Crystal record: La2Pt8NiPd (P63/mmc)

This crystal was derived from LaPt4Ni (P6/mmm; itself a constructed crystal) by replacing 50% of the Ni by Pd in an ordered pattern, then rearranging the Pd and Ni atoms into a pattern of space group P63/mmc.

How was it computed?
Structure relaxed by r2SCAN in our DFT code. Also run on that structure: the hybrid HSE06 (our DFT code). Relaxed separately: PBEsol (our DFT code).

Computing times, on virtual CPUs of a shared AMD EPYC server
Method | k-points | One run
r2SCAN (our DFT code) | 7×7×2 | 1.9 min on 2 CPUs
r2SCAN (VASP) | 7×7×2 | not given
PBEsol (our DFT code) | 7×7×2 | 65 s on 2 CPUs
r2SCAN+rVV10 (our DFT code) | 7×7×2 | 89 s on 2 CPUs
SCAN+rVV10 (VASP) | 7×7×2 | not given
HSE06 (our DFT code) | 7×7×2 | 78 s on 16 CPUs
HISS (our DFT code) | 7×7×2 | 85 s on 16 CPUs
One run is the wall time to compute the 24-atom cell from scratch, at fixed geometry with those k-points, plus any analysis of its bands, orbitals and charges, which differs between methods.

The properties listed below are for a state with no moment on Ni. HSE06 tends to make a metal's bands too wide and its moments too large, so a GGA is often nearer to measurement. The density of states is a broadened average over interpolated bands, and can be 20% or more from the value at the Fermi level itself. The k-mesh alone can make changes of about 3% in the density of states, so its trend here is hardly resolved.

Where are the atoms?
The crystal is hexagonal, P63/mmc (No. 194), with a = 5.397 Å, c = 17.312 Å. Its sites are Pd 2d (2/3, 1/3, 1/4); Ni 2c (1/3, 2/3, 1/4); La 2b (0, 0, 1/4), 2a (0, 0, 0); Pt 4f (2/3, 1/3, 0.0005), 12k (0.0033, 0.5017, 0.1280).

What is known of its stability?
At 0 K, PBEsol finds no imaginary vibration at the zone centre. In r2SCAN another ordering, of space group P6/mmm, lies 18 meV/atom lower.

What does the calculation predict?
Property | r2SCAN | HSE06 | PBEsol
Formation energy (eV/atom) | −0.772 | n/a | −0.687
Volume per atom (Å³) | 18.19 | n/a | 17.81
Bulk modulus (GPa) | n/a | n/a | 195
Density of states within 0.4 eV of E_F (states/eV per atom) | 0.69 | 0.55 | 0.73
Shear modulus (GPa) | n/a | n/a | 79

It has no band gap in r2SCAN, and the states at the Fermi level are mainly Pt d. It has none in HSE06 or HISS either.